Relaxed point defects in SiAl6Zn3P4Se8 (I-4)

Each is one defect in a periodic cell, named by the atoms that it adds and removes. Nearby atoms may have rearranged, and its site needn't be the most stable one. Unless it was free, the lattice is the bulk crystal's, which may come from another functional.

Zn in place of one P atom (Al24P15Se32Si4Zn13, charge +1), relaxed in r2SCAN:
88
Lattice="0 10.9606 0 10.9606 5.4803 0 2.7401 -2.7401 -16.3682" pbc="T T T"
Al 5.625 0.063 -16.199
Zn 3.902 -1.564 -15.124
P 4.078 4.042 -15.061
P 9.558 4.093 -15.064
P 6.85 6.928 -15.09
P 12.365 6.884 -15.118
P 9.538 9.488 -15.066
P 12.207 12.265 -15.117
P 6.982 1.503 -14.978
Zn 2.694 5.477 -13.829
Al 10.94 2.72 -13.741
Al 5.524 2.808 -13.657
Zn 8.211 5.511 -13.74
Al 10.969 8.204 -13.686
Zn 8.325 10.994 -13.71
Al 5.738 8.373 -13.615
Zn 2.688 0.327 -13.546
Se 4.196 6.967 -12.452
Se 12.361 4.141 -12.386
Se 12.262 9.641 -12.26
Se 4.304 1.365 -12.157
Se 6.768 4.234 -12.201
Se 9.713 6.775 -12.236
Se 9.748 12.317 -12.19
Se 6.893 9.742 -12.12
Al 2.799 8.252 -10.951
Al 2.757 2.784 -10.918
Al 8.247 2.781 -10.947
Al 8.31 8.215 -10.9
Se 4.155 4.235 -9.652
Se 12.34 6.77 -9.661
Se 12.345 12.284 -9.684
Se 6.876 1.328 -9.626
Se 9.643 4.207 -9.633
Se 6.858 6.796 -9.637
Se 4.168 9.685 -9.639
Se 9.667 9.674 -9.6
Al 2.753 0 -8.175
Zn 5.486 2.75 -8.186
Al 2.739 5.503 -8.191
Al 8.229 5.482 -8.168
Zn 5.502 8.226 -8.165
Zn 10.995 8.193 -8.166
Al 8.242 10.968 -8.16
Zn 10.98 13.701 -8.183
Se 4.045 1.397 -6.732
Se 1.472 4.082 -6.741
Se 6.907 4.096 -6.725
Se 4.025 6.889 -6.735
Se 9.534 6.866 -6.718
Se 1.457 9.564 -6.726
Se 6.926 9.587 -6.71
Se 9.555 12.341 -6.712
Al 5.436 5.471 -5.418
Al 10.96 5.457 -5.399
Al 10.978 10.916 -5.402
Al 5.466 10.964 -5.39
Se 4.013 3.982 -4.152
Se 9.518 3.97 -4.173
Se 6.855 6.95 -4.182
Se 1.431 1.448 -4.136
Se 1.445 6.863 -4.102
Se 4.021 9.512 -4.116
Se 9.554 9.452 -4.125
Se 6.875 12.423 -4.096
Al 5.409 2.726 -2.678
Zn 8.128 5.434 -2.729
Al 10.951 8.149 -2.672
Al 5.445 8.204 -2.708
Zn 8.214 10.914 -2.654
Al 10.939 13.64 -2.735
Zn 2.749 5.398 -2.581
Zn 2.678 10.944 -2.596
P 9.526 6.752 -1.412
P 6.749 4.12 -1.335
P 4.14 6.815 -1.301
P 1.242 9.563 -1.347
P 6.78 9.598 -1.333
P 9.638 12.245 -1.337
P 1.33 4.025 -1.22
P 4.102 12.284 -1.25
Al 8.208 8.181 -0.059
Al 8.138 13.611 -0.065
Si 10.745 16.303 -0.088
Si 0.02 5.468 -0.019
Si 5.503 5.512 -0.009
Al 2.686 8.224 -0.021
Si 5.477 10.932 -0.018

Zn in place of one P atom (Al24P15Se32Si4Zn13, charge +3), relaxed in r2SCAN:
88
Lattice="0 10.9606 0 10.9606 5.4803 0 2.7401 -2.7401 -16.3682" pbc="T T T"
P 4.076 4.039 -15.08
P 9.553 4.093 -15.08
P 6.888 6.869 -15.127
P 12.321 6.946 -15.123
P 9.519 9.518 -15.064
P 12.212 12.276 -15.119
P 6.947 1.496 -15.015
Zn 3.094 8.466 -14.054
Al 10.833 2.663 -13.754
Zn 2.588 5.323 -13.845
Al 5.489 2.789 -13.669
Zn 8.223 5.469 -13.722
Al 10.921 8.227 -13.676
Zn 8.263 10.974 -13.734
Zn 2.565 0.466 -13.492
Al 5.868 8.013 -13.439
Se 12.415 4.04 -12.424
Se 4.115 6.851 -12.348
Se 4.292 1.333 -12.159
Se 6.746 4.205 -12.219
Se 9.69 6.778 -12.235
Se 12.214 9.623 -12.213
Se 6.801 9.699 -12.165
Se 9.688 12.277 -12.192
Al 2.752 2.772 -10.882
Al 8.214 2.766 -10.921
Al 8.297 8.22 -10.871
Al 2.775 8.231 -10.75
Se 9.645 4.198 -9.662
Se 6.834 6.794 -9.652
Se 12.325 6.759 -9.656
Se 6.844 1.306 -9.63
Se 4.15 4.236 -9.642
Se 4.184 9.702 -9.605
Se 9.651 9.699 -9.614
Se 12.297 12.244 -9.628
Zn 5.498 2.758 -8.173
Al 8.233 5.481 -8.19
Zn 10.978 8.215 -8.169
Zn 10.942 13.714 -8.151
Al 2.74 0.018 -8.143
Al 2.75 5.486 -8.14
Zn 5.512 8.209 -8.127
Al 8.229 10.975 -8.149
Se 4.047 1.415 -6.725
Se 1.456 4.08 -6.718
Se 6.941 4.094 -6.731
Se 4.036 6.89 -6.702
Se 9.521 6.875 -6.739
Se 1.448 9.563 -6.718
Se 6.932 9.58 -6.703
Se 9.524 12.361 -6.698
Al 5.495 5.487 -5.415
Al 10.953 5.477 -5.42
Al 10.965 10.945 -5.403
Al 5.473 10.971 -5.403
Se 1.44 1.465 -4.161
Se 4.039 4.005 -4.17
Se 9.522 4.006 -4.157
Se 1.438 6.93 -4.128
Se 6.913 6.956 -4.138
Se 4.029 9.505 -4.138
Se 9.54 9.458 -4.142
Se 6.918 12.43 -4.135
Al 5.467 2.742 -2.741
Zn 2.755 5.464 -2.663
Zn 8.213 5.462 -2.667
Al 5.462 8.223 -2.724
Al 10.955 8.163 -2.722
Zn 8.225 10.927 -2.674
Zn 2.688 10.951 -2.658
Al 10.947 13.698 -2.727
P 9.636 12.282 -1.356
P 1.282 4.113 -1.315
P 6.769 4.142 -1.343
P 4.153 6.819 -1.327
P 9.631 6.796 -1.311
P 1.285 9.614 -1.311
P 6.79 9.616 -1.338
P 4.139 12.273 -1.325
Al 3.042 3.059 -0.253
Al 8.123 13.604 -0.094
Si 5.504 5.522 -0.032
Al 2.701 8.201 -0.044
Al 8.209 8.211 -0.046
Si 5.497 10.953 -0.026
Si 10.955 10.987 -0.036
Si 10.85 16.34 -0.023

Zn in place of one P atom (Al24P15Se32Si4Zn13, charge -1), loosely relaxed in r2SCAN:
88
Lattice="0 10.9606 0 10.9606 5.4803 0 2.7401 -2.7401 -16.3682" pbc="T T T"
Al 5.434 5.491 -16.355
Si 8.206 2.742 -16.347
Si 8.121 8.191 -16.311
Al 5.213 0.086 -16.016
P 4.052 4.048 -15.068
P 9.599 4.036 -15.073
P 12.313 6.984 -15.14
P 12.263 12.225 -15.132
P 6.887 1.474 -14.996
P 6.897 6.809 -15.005
P 9.487 9.506 -15.045
Zn 3.848 -1.726 -14.757
Zn 3.208 0.52 -14.159
Al 11.039 2.701 -13.772
Zn 8.297 5.441 -13.739
Zn 2.753 5.501 -13.746
Al 10.943 8.227 -13.688
Zn 8.213 10.97 -13.702
Al 5.521 2.824 -13.65
Al 5.548 8.135 -13.567
Se 12.773 4.074 -12.758
Se 4.285 1.393 -12.173
Se 6.822 4.207 -12.191
Se 9.777 6.735 -12.221
Se 12.229 9.642 -12.242
Se 9.755 12.316 -12.234
Se 4.304 6.582 -12.121
Se 6.862 9.59 -12.142
Al 2.866 8.161 -11.061
Al 8.266 2.741 -10.965
Al 2.731 2.757 -10.959
Al 8.327 8.181 -10.932
Se 12.329 6.741 -9.662
Se 4.15 9.644 -9.66
Se 12.339 12.311 -9.684
Se 6.874 1.303 -9.633
Se 4.113 4.153 -9.589
Se 9.642 4.178 -9.626
Se 6.892 6.782 -9.6
Se 9.656 9.651 -9.587
Al 2.746 -0.037 -8.2
Zn 5.49 2.712 -8.164
Al 2.721 5.505 -8.198
Al 8.237 5.455 -8.151
Zn 5.497 8.223 -8.178
Zn 11.001 8.183 -8.169
Al 8.228 10.946 -8.162
Zn 10.982 13.692 -8.173
Se 4.02 1.366 -6.736
Se 1.441 4.106 -6.73
Se 6.9 4.085 -6.702
Se 4.032 6.872 -6.738
Se 9.532 6.861 -6.714
Se 1.444 9.57 -6.713
Se 6.899 9.592 -6.696
Se 9.523 12.343 -6.717
Al 5.422 5.456 -5.385
Al 10.957 5.474 -5.376
Al 10.943 10.939 -5.384
Al 5.429 10.958 -5.361
Se 9.5 4.007 -4.162
Se 6.826 6.951 -4.154
Se 1.405 1.466 -4.109
Se 3.982 3.998 -4.116
Se 1.409 6.931 -4.148
Se 3.994 9.52 -4.08
Se 9.497 9.478 -4.138
Se 6.776 12.433 -4.033
Zn 8.116 5.454 -2.669
Al 5.421 8.212 -2.663
Al 10.906 8.197 -2.66
Al 10.93 13.693 -2.724
Al 5.293 2.706 -2.565
Zn 2.692 5.469 -2.598
Zn 8.16 10.925 -2.625
Zn 2.674 10.979 -2.531
P 9.531 6.774 -1.382
P 9.581 12.312 -1.381
P 1.268 4.138 -1.297
P 6.712 4.114 -1.321
P 4.122 6.809 -1.285
P 1.244 9.576 -1.324
P 6.725 9.623 -1.291
P 3.95 12.337 -1.088
Si 10.906 11.015 -0.073
Si 10.823 5.407 -0.023
Al 8.205 8.211 -0.039
Al 8.111 13.622 -0.04

Zn in place of one P atom (Al24P15Se32Si4Zn13, charge -3), relaxed in r2SCAN:
88
Lattice="0 10.9606 0 10.9606 5.4803 0 2.7401 -2.7401 -16.3682" pbc="T T T"
Si 8.257 2.755 -16.358
Al 10.929 10.951 -16.361
Si 2.764 -2.678 -16.322
Al 5.41 -0.009 -16.288
P 6.887 1.457 -15.106
P 4.078 4.075 -15.066
P 9.644 4.052 -15.07
P 12.315 6.994 -15.085
P 9.5 9.551 -15.071
P 12.332 12.343 -15.101
Zn 4.073 -1.423 -15.007
P 6.92 6.862 -15.042
Zn 2.71 0.009 -13.848
Zn 2.76 5.54 -13.762
Zn 8.287 5.457 -13.791
Zn 8.144 10.96 -13.765
Al 5.467 2.721 -13.718
Al 11.018 2.713 -13.696
Al 5.453 8.23 -13.706
Al 10.939 8.277 -13.722
Se 6.778 4.164 -12.271
Se 9.669 12.259 -12.261
Se 4.186 1.35 -12.222
Se 12.176 4.143 -12.161
Se 9.739 6.79 -12.248
Se 6.811 9.604 -12.178
Se 12.232 9.679 -12.246
Se 4.235 6.708 -12.145
Al 8.227 2.735 -11.014
Al 2.754 2.775 -11.005
Al 2.742 8.19 -11.034
Al 8.279 8.214 -10.984
Se 4.115 9.636 -9.655
Se 6.848 1.305 -9.644
Se 4.122 4.181 -9.606
Se 9.589 4.168 -9.63
Se 6.88 6.779 -9.632
Se 12.346 6.791 -9.646
Se 9.645 9.641 -9.608
Se 12.32 12.26 -9.626
Al 2.75 -0.013 -8.203
Zn 5.481 2.733 -8.185
Al 2.73 5.481 -8.176
Al 8.222 5.467 -8.166
Zn 5.485 8.213 -8.213
Zn 10.992 8.196 -8.17
Al 8.23 10.953 -8.2
Zn 10.97 13.701 -8.189
Se 4.054 1.362 -6.734
Se 1.448 4.083 -6.712
Se 6.901 4.098 -6.715
Se 9.539 6.85 -6.719
Se 4.05 6.865 -6.738
Se 1.433 9.593 -6.733
Se 6.916 9.574 -6.746
Se 9.532 12.33 -6.741
Al 5.452 5.471 -5.374
Al 10.972 5.485 -5.353
Al 5.49 10.948 -5.38
Al 10.957 10.943 -5.386
Se 1.429 6.948 -4.197
Se 6.878 6.954 -4.167
Se 6.928 12.421 -4.158
Se 1.433 1.465 -4.101
Se 4.049 3.999 -4.115
Se 9.541 4.005 -4.143
Se 4.058 9.502 -4.127
Se 9.535 9.48 -4.138
Al 5.487 2.703 -2.662
Al 5.481 8.225 -2.67
Al 10.99 13.68 -2.693
Zn 2.726 5.509 -2.608
Zn 8.196 5.497 -2.642
Al 10.954 8.218 -2.63
Zn 8.222 10.949 -2.611
Zn 2.73 10.945 -2.539
P 9.595 6.81 -1.352
P 6.798 4.136 -1.33
P 1.309 4.192 -1.323
P 4.178 6.827 -1.303
P 1.302 9.563 -1.326
P 6.799 9.616 -1.306
P 4.173 12.308 -1.298
P 9.629 12.319 -1.329
Al 2.741 8.239 -0.005
Al 8.267 8.23 -0.016
Si 5.453 10.947 -0.004
Si 10.952 10.994 -0.019

Zn in place of one P atom (Al24P15Se32Si4Zn13, charge +2, atomic moments summing to 0.5 μB), relaxed in r2SCAN:
88
Lattice="0 10.9606 0 10.9606 5.4803 0 2.7401 -2.7401 -16.3682" pbc="T T T"
Al 5.646 0.127 -16.331
Zn 3.905 -1.557 -15.095
P 4.077 4.036 -15.063
P 9.552 4.089 -15.061
P 6.86 6.907 -15.094
P 12.36 6.894 -15.11
P 9.54 9.498 -15.059
P 12.24 12.282 -15.095
P 6.965 1.487 -14.983
Zn 2.697 5.442 -13.801
Al 10.931 2.73 -13.726
Al 5.511 2.794 -13.652
Zn 8.213 5.493 -13.717
Al 10.959 8.209 -13.673
Zn 8.313 10.987 -13.708
Zn 2.643 0.341 -13.51
Al 5.748 8.221 -13.528
Se 12.354 4.131 -12.365
Se 4.174 6.895 -12.382
Se 4.296 1.35 -12.152
Se 6.757 4.22 -12.202
Se 9.702 6.779 -12.231
Se 12.25 9.638 -12.246
Se 9.741 12.309 -12.197
Se 6.857 9.728 -12.141
Al 2.756 2.784 -10.902
Al 8.243 2.774 -10.941
Al 2.787 8.247 -10.913
Al 8.299 8.219 -10.889
Se 12.335 6.771 -9.658
Se 12.334 12.276 -9.665
Se 6.868 1.322 -9.63
Se 4.159 4.235 -9.643
Se 9.646 4.203 -9.642
Se 6.85 6.795 -9.639
Se 4.168 9.689 -9.637
Se 9.66 9.687 -9.607
Al 2.752 0.003 -8.172
Zn 5.495 2.753 -8.182
Al 2.747 5.503 -8.178
Al 8.234 5.483 -8.178
Zn 5.502 8.229 -8.164
Zn 10.989 8.204 -8.174
Al 8.237 10.973 -8.158
Zn 10.973 13.705 -8.178
Se 4.046 1.404 -6.734
Se 1.469 4.082 -6.738
Se 6.929 4.094 -6.725
Se 4.038 6.891 -6.724
Se 9.528 6.876 -6.725
Se 1.463 9.559 -6.724
Se 6.931 9.583 -6.71
Se 9.541 12.357 -6.709
Al 5.462 5.472 -5.423
Al 10.967 5.469 -5.43
Al 10.972 10.929 -5.421
Al 5.47 10.967 -5.406
Se 1.436 1.46 -4.157
Se 4.025 3.995 -4.151
Se 9.532 3.998 -4.159
Se 6.879 6.961 -4.167
Se 1.445 6.882 -4.12
Se 4.029 9.505 -4.129
Se 9.547 9.461 -4.139
Se 6.892 12.422 -4.106
Al 5.433 2.731 -2.698
Zn 8.128 5.427 -2.724
Al 5.448 8.21 -2.707
Al 10.959 8.167 -2.712
Zn 8.215 10.916 -2.66
Al 10.937 13.637 -2.745
Zn 2.751 5.423 -2.608
Zn 2.691 10.955 -2.642
P 9.561 6.777 -1.386
P 1.266 9.577 -1.355
P 1.308 4.056 -1.255
P 6.758 4.126 -1.324
P 4.143 6.812 -1.305
P 6.78 9.605 -1.329
P 4.115 12.276 -1.279
P 9.635 12.258 -1.337
Al 8.147 13.616 -0.06
Si 10.725 16.25 -0.149
Si 0.009 5.479 -0.019
Si 5.497 5.511 -0.007
Al 2.694 8.207 -0.017
Al 8.195 8.198 -0.038
Si 5.481 10.942 -0.015

Zn in place of one P atom (Al24P15Se32Si4Zn13, charge -2, atomic moments summing to 0.5 μB), relaxed in r2SCAN:
88
Lattice="0 10.9606 0 10.9606 5.4803 0 2.7401 -2.7401 -16.3682" pbc="T T T"
Si 8.247 2.765 -16.366
Al 5.466 5.512 -16.363
Si 8.166 8.211 -16.352
Al 5.394 0.075 -16.291
Zn 4.116 -1.495 -15.071
P 6.904 1.47 -15.085
P 4.075 4.068 -15.066
P 9.623 4.06 -15.075
P 12.371 6.932 -15.09
P 9.515 9.524 -15.063
P 12.309 12.321 -15.109
P 6.885 6.876 -15.019
Zn 2.844 0.082 -13.786
Zn 2.752 5.533 -13.762
Zn 8.275 5.47 -13.781
Zn 8.166 10.948 -13.754
Al 11.002 2.711 -13.717
Al 5.496 2.755 -13.705
Al 10.96 8.224 -13.719
Al 5.433 8.219 -13.611
Se 12.287 4.141 -12.274
Se 6.791 4.18 -12.251
Se 12.24 9.646 -12.261
Se 9.686 12.27 -12.261
Se 4.247 1.359 -12.196
Se 9.745 6.768 -12.241
Se 6.822 9.609 -12.16
Se 4.231 6.675 -12.124
Al 8.239 2.738 -10.999
Al 2.752 2.764 -10.983
Al 2.752 8.174 -11.008
Al 8.295 8.207 -10.969
Se 12.339 6.775 -9.654
Se 4.122 9.635 -9.655
Se 6.858 1.306 -9.641
Se 4.123 4.172 -9.602
Se 9.615 4.174 -9.641
Se 6.884 6.777 -9.635
Se 9.656 9.644 -9.607
Se 12.304 12.26 -9.63
Al 2.75 -0.016 -8.2
Zn 5.493 2.729 -8.178
Al 2.726 5.483 -8.178
Al 8.234 5.466 -8.173
Zn 5.496 8.213 -8.207
Zn 10.995 8.192 -8.169
Al 8.234 10.951 -8.194
Zn 10.964 13.702 -8.177
Se 4.05 1.367 -6.735
Se 1.446 4.087 -6.712
Se 6.913 4.098 -6.718
Se 4.046 6.868 -6.743
Se 9.537 6.853 -6.719
Se 1.438 9.588 -6.729
Se 6.916 9.577 -6.739
Se 9.523 12.335 -6.731
Al 5.454 5.474 -5.391
Al 10.971 5.483 -5.364
Al 10.954 10.948 -5.388
Al 5.482 10.953 -5.383
Se 9.528 4.006 -4.153
Se 1.423 6.965 -4.196
Se 6.87 6.956 -4.163
Se 1.427 1.471 -4.106
Se 4.039 4.009 -4.127
Se 4.045 9.513 -4.118
Se 9.524 9.488 -4.137
Se 6.9 12.429 -4.134
Al 5.45 2.714 -2.656
Zn 8.18 5.484 -2.66
Al 5.472 8.231 -2.675
Al 10.963 13.683 -2.707
Zn 2.741 5.531 -2.64
Al 10.943 8.22 -2.647
Zn 8.203 10.948 -2.615
Zn 2.718 10.96 -2.552
P 1.311 4.214 -1.359
P 9.577 6.802 -1.37
P 6.781 4.138 -1.329
P 4.165 6.842 -1.299
P 1.28 9.576 -1.335
P 6.776 9.626 -1.295
P 4.129 12.325 -1.27
P 9.62 12.312 -1.332
Si 10.933 5.486 0.001
Al 8.25 8.224 -0.028
Si 10.959 10.989 -0.035
Al 8.169 13.675 -0.005

Zn in place of one Al atom (Al23P16Se32Si4Zn13, charge -1), relaxed in r2SCAN:
88
Lattice="0 10.9606 0 10.9606 5.4803 0 2.7401 -2.7401 -16.3682" pbc="T T T"
Si 8.215 8.217 -16.351
Si 2.75 2.746 -16.347
P 4.082 -1.424 -15.066
P 6.878 1.427 -15.069
P 4.075 4.056 -15.074
P 9.56 4.055 -15.063
P 6.885 6.913 -15.077
P 12.35 6.899 -15.061
P 9.573 9.542 -15.06
P 12.361 12.391 -15.067
Zn 2.741 -0.003 -13.76
Zn 2.744 5.464 -13.774
Zn 8.211 5.504 -13.776
Zn 8.216 10.959 -13.763
Al 5.454 2.747 -13.711
Al 10.96 2.74 -13.695
Al 5.505 8.214 -13.711
Al 10.961 8.22 -13.682
Se 6.749 4.169 -12.257
Se 4.212 6.794 -12.254
Se 4.208 1.304 -12.234
Se 12.231 4.171 -12.241
Se 9.692 6.789 -12.232
Se 6.751 9.658 -12.236
Se 12.229 9.654 -12.232
Se 9.688 12.27 -12.243
Al 2.739 2.738 -10.986
Al 8.214 2.746 -10.996
Al 2.747 8.217 -10.996
Al 8.221 8.226 -10.987
Se 6.843 1.311 -9.641
Se 4.119 4.177 -9.641
Se 9.599 4.173 -9.645
Se 6.838 6.791 -9.644
Se 12.323 6.787 -9.635
Se 4.121 9.655 -9.645
Se 9.599 9.66 -9.638
Se 12.323 12.27 -9.647
Al 2.742 -0.002 -8.183
Zn 5.474 2.74 -8.183
Al 2.738 5.484 -8.185
Al 8.22 5.484 -8.191
Zn 5.479 8.225 -8.182
Zn 10.962 8.227 -8.181
Al 8.219 10.966 -8.181
Zn 10.962 13.703 -8.184
Se 4.043 1.38 -6.724
Se 1.439 4.102 -6.725
Se 6.914 4.102 -6.735
Se 4.049 6.86 -6.727
Se 9.524 6.866 -6.733
Se 1.434 9.581 -6.726
Se 6.919 9.579 -6.726
Se 9.523 12.35 -6.727
Al 5.485 5.48 -5.38
Al 10.958 5.486 -5.385
Al 5.478 10.954 -5.38
Al 10.967 10.973 -5.384
Se 1.427 1.481 -4.14
Se 4.055 4.002 -4.138
Se 9.531 4.011 -4.138
Se 1.43 6.947 -4.117
Se 6.917 6.954 -4.136
Se 4.053 9.498 -4.116
Se 9.534 9.502 -4.134
Se 6.915 12.42 -4.13
Al 5.487 2.739 -2.681
Al 5.469 8.195 -2.662
Al 10.958 8.225 -2.681
Al 10.974 13.727 -2.663
Zn 2.761 5.48 -2.597
Zn 8.224 5.483 -2.619
Zn 2.716 10.963 -2.598
Zn 8.227 10.961 -2.601
P 1.313 4.137 -1.306
P 6.806 4.134 -1.309
P 4.167 6.814 -1.297
P 9.638 6.832 -1.307
P 1.313 9.629 -1.298
P 6.79 9.621 -1.31
P 4.17 12.305 -1.31
P 9.655 12.304 -1.304
Al 2.741 2.739 -0.004
Si 5.474 5.489 -0.021
Zn 2.739 8.223 -0.001
Al 8.209 8.224 -0.002
Si 0.01 10.956 -0.021
Al 8.23 13.701 -0.002

Zn in place of one Si atom (Al24P16Se32Si3Zn13, charge -2), relaxed in r2SCAN:
88
Lattice="0 10.9606 0 10.9606 5.4803 0 2.7401 -2.7401 -16.3682" pbc="T T T"
Al 5.478 0.006 -16.332
Al 10.964 10.954 -16.33
P 6.904 1.445 -15.07
P 4.08 4.057 -15.062
P 9.582 4.062 -15.06
P 6.859 6.9 -15.064
P 12.361 6.905 -15.062
P 9.537 9.513 -15.069
P 4.15 -1.362 -15.026
P 12.292 12.322 -15.025
Zn 2.787 0 -13.772
Zn 2.698 5.484 -13.769
Zn 8.217 5.479 -13.779
Zn 8.22 10.957 -13.754
Al 5.477 2.741 -13.7
Al 10.964 2.685 -13.701
Al 10.96 8.215 -13.698
Al 5.475 8.273 -13.701
Se 12.23 4.167 -12.26
Se 4.212 6.8 -12.25
Se 4.219 1.329 -12.214
Se 6.741 4.185 -12.246
Se 9.696 6.774 -12.242
Se 6.788 9.64 -12.209
Se 12.227 9.627 -12.218
Se 9.65 12.281 -12.209
Al 2.738 2.735 -10.977
Al 8.197 2.755 -10.982
Al 2.739 8.225 -11.021
Al 8.243 8.208 -10.982
Se 12.319 12.273 -9.659
Se 6.827 1.313 -9.635
Se 4.116 4.182 -9.642
Se 9.59 4.185 -9.639
Se 6.849 6.784 -9.635
Se 12.327 6.769 -9.632
Se 9.618 9.646 -9.636
Se 4.116 9.653 -9.647
Al 2.743 -0.013 -8.177
Zn 5.464 2.744 -8.18
Al 2.729 5.488 -8.201
Al 8.219 5.482 -8.17
Zn 5.479 8.225 -8.193
Zn 10.968 8.209 -8.178
Al 8.228 10.967 -8.202
Zn 10.97 13.712 -8.2
Se 9.533 12.351 -6.753
Se 4.048 1.373 -6.724
Se 1.438 4.101 -6.741
Se 6.9 4.102 -6.727
Se 4.038 6.863 -6.746
Se 9.534 6.854 -6.72
Se 1.429 9.579 -6.722
Se 6.925 9.587 -6.75
Al 5.457 5.482 -5.384
Al 5.504 10.964 -5.385
Al 10.961 10.966 -5.401
Al 10.963 5.477 -5.349
Se 1.443 6.922 -4.162
Se 6.886 6.945 -4.161
Se 4.078 9.498 -4.162
Se 9.522 9.521 -4.168
Se 1.418 1.479 -4.118
Se 4.045 4 -4.132
Se 9.546 3.999 -4.116
Se 6.921 12.436 -4.129
Al 5.483 2.74 -2.669
Al 5.48 8.22 -2.688
Al 10.902 8.228 -2.673
Al 11.022 13.695 -2.668
Zn 2.741 5.478 -2.604
Zn 8.229 5.517 -2.607
Zn 2.733 10.923 -2.609
Zn 8.231 10.96 -2.603
P 9.581 6.892 -1.354
P 1.378 9.555 -1.351
P 1.313 4.136 -1.312
P 6.814 4.127 -1.314
P 4.192 6.804 -1.304
P 6.771 9.636 -1.309
P 4.149 12.312 -1.316
P 9.653 12.304 -1.308
Si 0.002 5.478 -0.002
Si 5.52 5.481 -0.002
Zn 10.959 5.485 -0.002
Al 2.732 8.214 -0.045
Al 8.226 8.229 -0.043
Si 5.444 10.958 -0.005

Zn in place of one Si atom (Al24P16Se32Si3Zn13, charge -1, atomic moments summing to 0.6 μB), loosely relaxed in r2SCAN:
88
Lattice="0 10.9606 0 10.9606 5.4803 0 2.7401 -2.7401 -16.3682" pbc="T T T"
Al 5.486 0.028 -16.338
Al 10.953 10.944 -16.34
P 6.908 1.448 -15.061
P 4.074 4.058 -15.062
P 9.583 4.057 -15.065
P 6.86 6.903 -15.062
P 12.366 6.897 -15.075
P 9.541 9.509 -15.063
P 4.162 -1.372 -15.044
P 12.301 12.318 -15.047
Zn 2.789 0.009 -13.768
Zn 2.694 5.474 -13.753
Zn 8.218 5.476 -13.773
Al 5.481 2.748 -13.691
Al 10.965 2.686 -13.696
Al 10.96 8.203 -13.689
Al 5.481 8.268 -13.678
Zn 8.223 10.956 -13.745
Se 12.258 4.156 -12.279
Se 4.196 6.798 -12.256
Se 4.221 1.322 -12.225
Se 6.744 4.191 -12.245
Se 9.694 6.763 -12.243
Se 6.789 9.646 -12.205
Se 12.227 9.622 -12.222
Se 9.66 12.275 -12.213
Al 2.74 2.729 -10.963
Al 8.202 2.755 -10.976
Al 2.743 8.22 -10.984
Al 8.243 8.206 -10.971
Se 12.313 12.266 -9.655
Se 6.831 1.312 -9.638
Se 4.118 4.182 -9.644
Se 9.594 4.185 -9.641
Se 6.846 6.781 -9.637
Se 12.324 6.767 -9.632
Se 9.617 9.648 -9.637
Se 4.124 9.658 -9.643
Al 2.743 -0.011 -8.171
Zn 5.467 2.743 -8.178
Al 2.731 5.486 -8.193
Al 8.219 5.482 -8.168
Zn 5.482 8.223 -8.187
Zn 10.968 8.212 -8.175
Al 8.227 10.966 -8.195
Zn 10.964 13.709 -8.192
Se 4.04 1.384 -6.721
Se 1.445 4.094 -6.736
Se 6.907 4.093 -6.725
Se 4.034 6.87 -6.741
Se 9.528 6.863 -6.719
Se 1.434 9.571 -6.722
Se 6.925 9.581 -6.741
Se 9.523 12.358 -6.746
Al 5.461 5.482 -5.397
Al 10.962 5.477 -5.367
Al 5.497 10.966 -5.394
Al 10.962 10.968 -5.413
Se 1.44 6.928 -4.159
Se 6.886 6.948 -4.161
Se 4.071 9.497 -4.152
Se 9.523 9.525 -4.172
Se 1.416 1.475 -4.118
Se 4.048 4.006 -4.133
Se 9.543 4.004 -4.122
Se 6.912 12.436 -4.127
Al 5.478 2.743 -2.673
Al 5.481 8.22 -2.688
Al 10.906 8.236 -2.683
Al 11.006 13.694 -2.677
Zn 2.738 5.481 -2.615
Zn 8.222 5.512 -2.624
Zn 2.739 10.939 -2.617
Zn 8.228 10.96 -2.615
P 9.582 6.889 -1.364
P 1.378 9.558 -1.352
P 1.312 4.142 -1.317
P 6.811 4.136 -1.314
P 4.184 6.807 -1.308
P 6.774 9.638 -1.312
P 4.149 12.309 -1.305
P 9.647 12.302 -1.311
Si 0.002 5.482 -0.009
Si 5.51 5.483 -0.002
Zn 10.953 5.496 -0.001
Al 2.735 8.212 -0.033
Al 8.219 8.227 -0.046
Si 5.451 10.957 0
